Relaxed crystal structures

Nb2MoO6 (P2/c), relaxed in r2SCAN+U:
{"group": "P2/c", "cell": {"a": 4.603, "b": 9.051, "c": 5.152, "beta": 90.23}, "sites": [["Nb", "2e", 0, 0.0673, 0.25], ["Nb", "2e", 0, 0.4071, 0.25], ["Mo", "2f", 0.5, 0.7454, 0.25], ["O", "4g", 0.229, 0.2511, 0.4075], ["O", "4g", 0.2323, 0.4279, 0.9251], ["O", "4g", 0.2465, 0.0845, 0.9141]]}
